Relaxed crystal structures

Ag8Al (I4/mmm), relaxed in r2SCAN:
{"group": "I4/mmm", "cell": {"a": 8.639, "c": 4.105}, "sites": [["Ag", "8h", 0.3362, 0.3362, 0], ["Ag", "8i", 0.3307, 0, 0], ["Al", "2a", 0, 0, 0]]}

Ag5Au4Al (P4/m), relaxed in r2SCAN:
{"group": "P4/m", "cell": {"a": 6.664, "c": 3.846}, "sites": [["Al", "1a", 0, 0, 0], ["Ag", "1d", 0.5, 0.5, 0.5], ["Ag", "4j", 0.404, 0.2001, 0], ["Au", "4k", 0.0974, 0.2891, 0.5]]}

Ag12Al5B (Amm2), relaxed in r2SCAN:
{"group": "Amm2", "cell": {"a": 4.51, "b": 8.691, "c": 14.846}, "sites": [["B", "2a", 0, 0, 0.0239], ["Al", "2a", 0, 0, 0.3285], ["Al", "2a", 0, 0, 0.6621], ["Ag", "4d", 0, 0.3368, -0.008], ["Ag", "4d", 0, 0.3391, 0.3244], ["Ag", "4d", 0, 0.3395, 0.6578], ["Al", "2b", 0.5, 0, 0.1007], ["Al", "2b", 0.5, 0, 0.4444], ["Al", "2b", 0.5, 0, 0.7786], ["Ag", "4e", 0.5, 0.3384, 0.1135], ["Ag", "4e", 0.5, 0.3419, 0.4466], ["Ag", "4e", 0.5, 0.3392, 0.7805]]}

NiAg27Al4 (Pm-3m), relaxed in r2SCAN:
{"group": "Pm-3m", "cell": {"a": 8.125}, "sites": [["Ni", "1a", 0, 0, 0], ["Al", "1b", 0.5, 0.5, 0.5], ["Al", "3d", 0.5, 0, 0], ["Ag", "3c", 0, 0.5, 0.5], ["Ag", "12i", 0, 0.2458, 0.2458], ["Ag", "12j", 0.5, 0.2489, 0.2489]]}

IrAg27Al4 (Pm-3m), relaxed in r2SCAN:
{"group": "Pm-3m", "cell": {"a": 8.142}, "sites": [["Ir", "1a", 0, 0, 0], ["Al", "1b", 0.5, 0.5, 0.5], ["Al", "3d", 0.5, 0, 0], ["Ag", "3c", 0, 0.5, 0.5], ["Ag", "12i", 0, 0.2479, 0.2479], ["Ag", "12j", 0.5, 0.2491, 0.2491]]}

IrAg71Al8 (P4/m), relaxed in r2SCAN:
{"group": "P4/m", "cell": {"a": 12.832, "c": 8.264}, "sites": [["Ir", "1a", 0, 0, 0], ["Al", "4j", 0.1821, 0.0906, 0], ["Al", "4k", 0.4011, 0.2, 0.5], ["Ag", "1b", 0, 0, 0.5], ["Ag", "1c", 0.5, 0.5, 0], ["Ag", "1d", 0.5, 0.5, 0.5], ["Ag", "2e", 0, 0.5, 0], ["Ag", "2f", 0, 0.5, 0.5], ["Ag", "4j", 0.0989, 0.2983, 0], ["Ag", "4j", 0.3941, 0.1981, 0], ["Ag", "4j", 0.2985, 0.4039, 0], ["Ag", "4k", 0.2039, 0.1025, 0.5], ["Ag", "4k", 0.0986, 0.2975, 0.5], ["Ag", "4k", 0.2996, 0.3983, 0.5], ["Ag", "8l", 0.0497, 0.1489, 0.2504], ["Ag", "8l", 0.3483, 0.0512, 0.2478], ["Ag", "8l", 0.2489, 0.2492, 0.2466], ["Ag", "8l", 0.1498, 0.4514, 0.2535], ["Ag", "8l", 0.4483, 0.3485, 0.2526]]}

NiAg71Al8 (Pm), relaxed in r2SCAN:
{"group": "Pm", "cell": {"a": 9.986, "b": 14.405, "c": 9.57, "beta": 100.01}, "sites": [["Ni", "1a", -0.0018, 0, -0.0011], ["Ag", "2c", -0.0004, 0.1956, 0.0007], ["Ag", "2c", 0.0001, 0.3992, 0.0034], ["Ag", "1b", 0.2537, 0.5, 0.0021], ["Ag", "2c", 0.245, 0.098, 0.0012], ["Ag", "2c", 0.2478, 0.2985, -0.0026], ["Ag", "1a", 0.4987, 0, -0.0014], ["Ag", "2c", 0.4997, 0.1986, 0.0002], ["Ag", "2c", 0.5002, 0.4, 0.0031], ["Ag", "1b", 0.7542, 0.5, 0.0023], ["Ag", "2c", 0.7545, 0.098, 0.0011], ["Ag", "2c", 0.7484, 0.2986, -0.0032], ["Ag", "1a", 0.2009, 0, 0.2471], ["Ag", "2c", 0.2087, 0.2031, 0.2532], ["Ag", "2c", 0.2093, 0.4016, 0.2518], ["Al", "1b", 0.4613, 0.5, 0.2471], ["Ag", "2c", 0.4571, 0.0993, 0.2511], ["Ag", "2c", 0.4555, 0.3028, 0.2518], ["Ag", "1a", 0.7041, 0, 0.2528], ["Ag", "2c", 0.7091, 0.2021, 0.2518], ["Ag", "2c", 0.7099, 0.4011, 0.2517], ["Al", "1b", 0.961, 0.5, 0.2466], ["Ag", "2c", 0.9589, 0.0976, 0.2477], ["Ag", "2c", 0.9557, 0.3019, 0.2521], ["Al", "1a", 0.0814, 0, 0.4992], ["Ag", "2c", 0.081, 0.1977, 0.5012], ["Ag", "2c", 0.0846, 0.3987, 0.4979], ["Ag", "1b", 0.339, 0.5, 0.498], ["Ag", "2c", 0.3319, 0.0992, 0.4994], ["Al", "2c", 0.332, 0.2983, 0.5006], ["Al", "1a", 0.5834, 0, 0.5], ["Ag", "2c", 0.5818, 0.1991, 0.4995], ["Ag", "2c", 0.5847, 0.3992, 0.4976], ["Ag", "1b", 0.8394, 0.5, 0.4973], ["Ag", "2c", 0.8329, 0.0994, 0.5009], ["Al", "2c", 0.8326, 0.2984, 0.5005], ["Ag", "1a", 0.289, 0, 0.748], ["Ag", "2c", 0.2917, 0.2006, 0.7483], ["Ag", "2c", 0.2921, 0.3995, 0.7461], ["Ag", "1b", 0.5447, 0.5, 0.7534], ["Ag", "2c", 0.5435, 0.0985, 0.7481], ["Ag", "2c", 0.5381, 0.3001, 0.747], ["Ag", "1a", 0.7936, 0, 0.7541], ["Ag", "2c", 0.7918, 0.2016, 0.7473], ["Ag", "2c", 0.7924, 0.3999, 0.7458], ["Ag", "1b", 0.0448, 0.5, 0.7538], ["Ag", "2c", 0.0412, 0.097, 0.754], ["Ag", "2c", 0.0383, 0.2997, 0.7479]]}

TaAg55Al8 (P4/mmm), relaxed in r2SCAN:
{"group": "P4/mmm", "cell": {"a": 11.606, "c": 8.09}, "sites": [["Ta", "1a", 0, 0, 0], ["Al", "8r", 0.1239, 0.1239, 0.2442], ["Ag", "1b", 0, 0, 0.5], ["Ag", "1c", 0.5, 0.5, 0], ["Ag", "1d", 0.5, 0.5, 0.5], ["Ag", "2f", 0, 0.5, 0], ["Ag", "2e", 0, 0.5, 0.5], ["Ag", "4l", 0.25, 0, 0], ["Ag", "4m", 0.2419, 0, 0.5], ["Ag", "4j", 0.2475, 0.2475, 0], ["Ag", "4k", 0.2445, 0.2445, 0.5], ["Ag", "4n", 0.2482, 0.5, 0], ["Ag", "4o", 0.2506, 0.5, 0.5], ["Ag", "8r", 0.3746, 0.3746, 0.2499], ["Ag", "16u", 0.1252, 0.3725, 0.2517]]}

ReAg63Al8 (I4/mmm), relaxed in r2SCAN:
{"group": "I4/mmm", "cell": {"a": 17.512, "c": 7.972}, "sites": [["Re", "2a", 0, 0, 0], ["Al", "16m", 0.081, 0.081, 0.23], ["Ag", "2b", 0, 0, 0.5], ["Ag", "4c", 0, 0.5, 0], ["Ag", "8i", 0.1672, 0, 0], ["Ag", "8i", 0.3318, 0, 0], ["Ag", "8h", 0.1663, 0.1663, 0], ["Ag", "8h", 0.3376, 0.3376, 0], ["Ag", "8j", 0.1684, 0.5, 0], ["Ag", "8j", 0.3422, 0.5, 0], ["Ag", "16l", 0.1668, 0.3329, 0], ["Ag", "8f", 0.25, 0.25, 0.25], ["Ag", "16k", 0.0837, 0.5837, 0.25], ["Ag", "32o", 0.0836, 0.2474, 0.2525]]}

MoAg55Al8 (P4/mmm), relaxed in revTPSS:
{"group": "P4/mmm", "cell": {"a": 11.487, "c": 7.968}, "sites": [["Mo", "1a", 0, 0, 0], ["Al", "8r", 0.1243, 0.1243, 0.2376], ["Ag", "1b", 0, 0, 0.5], ["Ag", "1c", 0.5, 0.5, 0], ["Ag", "1d", 0.5, 0.5, 0.5], ["Ag", "2f", 0, 0.5, 0], ["Ag", "2e", 0, 0.5, 0.5], ["Ag", "4l", 0.2521, 0, 0], ["Ag", "4m", 0.2419, 0, 0.5], ["Ag", "4j", 0.2492, 0.2492, 0], ["Ag", "4k", 0.2452, 0.2452, 0.5], ["Ag", "4n", 0.2489, 0.5, 0], ["Ag", "4o", 0.2508, 0.5, 0.5], ["Ag", "8r", 0.3747, 0.3747, 0.2507], ["Ag", "16u", 0.1252, 0.3732, 0.252]]}

MoAg55Al8 (P4/mmm), relaxed in r2SCAN:
{"group": "P4/mmm", "cell": {"a": 11.624, "c": 8.042}, "sites": [["Mo", "1a", 0, 0, 0], ["Al", "8r", 0.1224, 0.1224, 0.2346], ["Ag", "1b", 0, 0, 0.5], ["Ag", "1c", 0.5, 0.5, 0], ["Ag", "1d", 0.5, 0.5, 0.5], ["Ag", "2f", 0, 0.5, 0], ["Ag", "2e", 0, 0.5, 0.5], ["Ag", "4l", 0.2518, 0, 0], ["Ag", "4m", 0.2392, 0, 0.5], ["Ag", "4j", 0.2489, 0.2489, 0], ["Ag", "4k", 0.2435, 0.2435, 0.5], ["Ag", "4n", 0.2481, 0.5, 0], ["Ag", "4o", 0.2501, 0.5, 0.5], ["Ag", "8r", 0.3746, 0.3746, 0.251], ["Ag", "16u", 0.1251, 0.3721, 0.2526]]}
